Relaxed surfaces of RbY3S4 (R-3m)

Miller indices refer to the conventional cell with roughly a = 4.0 Å, c = 41.8 Å. A slab's termination, or an adsorbate's site, needn't be the most stable one. Unless it was free, the lattice is the bulk crystal's, which may come from another functional.

A (0001) slab (2 Rb, 8 S and 6 Y atoms), relaxed in r2SCAN:
16
Lattice="3.9833 0 0 0 6.8992 0 0 0 29.8933" pbc="T T F"
Rb 0 6.887 8.107
S 1.992 1.139 10.306
S 0 4.608 10.325
Y 0 2.32 11.739
Y 1.992 5.731 11.766
S 0 0.009 13.364
S 1.992 3.44 13.365
Y 1.992 1.15 14.947
Y 0 4.6 14.947
S 0 2.291 16.529
S 1.992 5.759 16.529
Y 1.992 3.468 18.127
Y 0 6.879 18.154
S 1.992 1.16 19.588
S 0 4.591 19.568
Rb 0 2.312 21.786

A (0001) slab (1 Rb, 4 S and 3 Y atoms), relaxed in r2SCAN with the first 3 atoms held:
8
Lattice="3.9833 0 0 -1.9916 3.4496 0 0 0 27.5337" pbc="T T F"
Y 0 2.3 11.794
S 0 0 13.368
Y 1.992 1.15 14.947
Rb 0 0 8.021
S 1.992 1.15 10.271
S 0 2.3 16.581
Y 0 0 18.375
S 1.992 1.15 19.62

A (01-18) slab (4 Rb, 16 S and 12 Y atoms), relaxed in r2SCAN:
32
Lattice="3.9833 0 0 0 16.7462 0 0 0 25.2183" pbc="T T F"
S 0 4.559 7.879
Rb 1.992 7.353 7.925
S 0 0.838 8.249
S 0 13.768 8.3
Y 1.992 2.843 8.352
S 0 10.049 8.431
Y 1.992 11.885 8.641
Y 1.992 15.656 8.64
S 1.992 2.777 10.97
Rb 0 5.407 11.082
Y 0 0.852 11.153
Y 0 9.816 11.243
Y 0 13.852 11.169
S 1.992 7.976 11.268
S 1.992 11.832 11.261
S 1.992 15.734 11.28
S 0 9.87 13.938
S 0 0.882 13.95
Y 1.992 11.752 14.049
S 0 13.773 13.957
Y 1.992 15.788 13.975
Rb 1.992 3.451 14.136
Y 1.992 8.006 14.066
S 0 6.081 14.248
Y 0 9.948 16.578
Y 0 13.719 16.577
S 1.992 15.556 16.787
Y 0 6.015 16.866
S 1.992 11.836 16.919
S 1.992 8.02 16.969
Rb 0 1.505 17.294
S 1.992 4.299 17.339

A (0 1 -1 11) slab (8 Rb, 32 S and 24 Y atoms), relaxed in r2SCAN with the first 30 atoms held:
64
Lattice="7.9666 0 0 1.9916 18.8627 0 0 0 26.1364" pbc="T T F"
S 3.983 0.208 11.238
S 7.967 0.208 11.238
Y 1.992 2.081 11.381
Y 5.975 2.081 11.381
S 3.983 4.02 11.583
S 7.967 4.02 11.583
Y 1.992 5.962 11.789
Y 5.975 5.962 11.789
S 3.983 7.903 11.994
S 7.967 7.903 11.994
Y 1.992 9.842 12.197
Y 5.975 9.842 12.197
S 3.983 11.715 12.339
S 7.967 11.715 12.339
Rb 1.992 14.236 13.068
Rb 5.975 14.236 13.068
S 3.983 16.758 13.797
S 7.967 16.758 13.797
Y 1.992 18.63 13.94
Y 5.975 18.63 13.94
S 1.992 1.706 14.142
S 5.975 1.706 14.142
Y 3.983 3.648 14.348
Y 7.967 3.648 14.348
S 1.992 5.59 14.553
S 5.975 5.59 14.553
Y 3.983 7.529 14.756
Y 7.967 7.529 14.756
S 1.992 9.402 14.898
S 5.975 9.402 14.898
Rb 7.967 0.421 7.886
S 1.986 2.686 8.633
S 5.98 2.684 8.631
S 1.998 6.385 8.91
S 5.968 6.385 8.912
Y 3.984 4.443 9.005
Y 7.965 4.48 9.019
S 1.992 10.214 9.325
S 5.975 10.214 9.327
Y 3.984 8.243 9.405
Y 7.966 8.24 9.406
S 1.991 13.969 9.653
S 5.975 13.953 9.662
Y 3.982 12.173 9.763
Y 7.968 12.171 9.764
Rb 4.026 16.56 10.419
Rb 7.923 16.56 10.42
Rb 3.94 11.913 15.717
Rb 8.01 11.913 15.716
Y 3.985 16.299 16.373
Y 7.965 16.302 16.373
S 1.992 14.52 16.474
S 5.975 14.503 16.483
Y 1.991 1.367 16.732
Y 5.976 1.37 16.731
S 1.992 18.258 16.81
S 5.975 18.259 16.812
Y 5.976 5.13 17.118
Y 1.99 5.167 17.131
S 3.977 3.225 17.227
S 7.974 3.225 17.225
S 3.989 6.924 17.503
S 7.961 6.926 17.505
Rb 5.974 9.189 18.25
